Relaxed structures: In0.5625Ga0.4375As0.5625P0.4375/In0.625Al0.375As on InP(001)

Each layer is strained to the substrate's lattice, and an alloy is one quasirandom cell.

A superlattice of the two layers (Al7As36Ga12In29P12), relaxed in r2SCAN:
96
Lattice="8.3226 0 0 0 8.3226 0 0 0 35.05" pbc="T T T"
Ga 8.27 0.052 0.729
Ga 4.215 0.031 0.75
Ga 4.21 4.125 0.801
In 8.29 4.12 0.829
As 2.085 0.091 2.046
P 6.238 0.084 2.066
As 2.207 4.071 2.217
P 6.125 4.07 2.207
Ga 6.167 2.034 3.475
Ga 2.167 2.019 3.557
In 2.116 6.302 3.591
In 6.204 6.28 3.551
As 8.311 2.063 4.785
P 4.187 1.954 4.889
P 8.32 6.249 4.97
P 4.163 6.358 5.082
In 4.15 4.108 6.338
Ga 4.201 0.043 6.36
In 8.3 0.006 6.416
In 0.026 4.147 6.379
P 6.119 0 7.75
As 2.212 0.089 7.843
As 6.235 4.179 7.882
As 2.1 4.07 7.98
In 6.201 2.003 9.289
Ga 2.133 2.029 9.353
In 2.163 6.288 9.415
In 6.152 6.337 9.351
As 0.075 1.945 10.711
As 4.096 2.07 10.838
As 8.295 6.381 10.864
P 4.185 6.257 10.976
Ga 4.19 0.001 12.224
In 8.279 4.109 12.182
Ga 4.197 4.168 12.203
Ga 8.285 0.063 12.28
As 2.108 0.08 13.587
P 6.205 0.106 13.556
As 2.175 4.09 13.591
P 6.133 4.065 13.578
Ga 6.142 2.088 14.926
Ga 2.171 2.091 14.997
In 6.2 6.244 14.963
In 2.108 6.241 15.07
As 8.305 2.091 16.219
P 4.172 2.154 16.356
P 8.29 6.243 16.416
P 4.183 6.163 16.529
In 4.164 0.04 17.849
In 8.313 0.018 17.833
Al 4.164 4.127 17.768
In 8.313 4.152 17.846
As 2.206 4.137 19.267
As 6.108 4.132 19.26
As 2.073 0.011 19.41
As 6.243 0.014 19.405
In 2.119 2.12 20.943
In 6.202 2.121 20.915
In 2.127 6.193 20.91
In 6.193 6.19 20.873
As 8.299 6.124 22.418
As 8.302 2.19 22.451
As 4.182 2.079 22.569
As 4.184 6.239 22.551
Al 4.194 4.163 23.894
Al 8.278 4.165 23.882
Al 4.198 8.317 23.903
In 8.269 8.311 23.888
As 2.073 4.161 25.142
As 6.237 4.161 25.33
As 2.18 8.321 25.264
As 6.123 8.321 25.45
In 2.114 2.122 26.769
Al 6.208 2.117 26.774
In 2.114 6.199 26.764
Al 6.208 6.204 26.768
As 8.225 2.084 28.172
As 8.224 6.239 28.159
As 4.262 2.207 28.289
As 4.262 6.112 28.274
In 4.192 8.312 29.705
In 8.289 8.316 29.74
Al 4.194 4.169 29.781
In 8.294 4.169 29.75
As 2.175 4.179 31.207
As 6.15 4.181 31.259
As 2.096 8.306 31.257
As 6.224 8.304 31.317
In 2.125 2.087 32.8
In 6.209 2.093 32.816
In 2.118 6.237 32.862
In 6.217 6.232 32.883
As 0 2.022 34.326
As 4.172 2.093 34.436
As 0.003 6.312 34.425
As 4.171 6.226 34.511
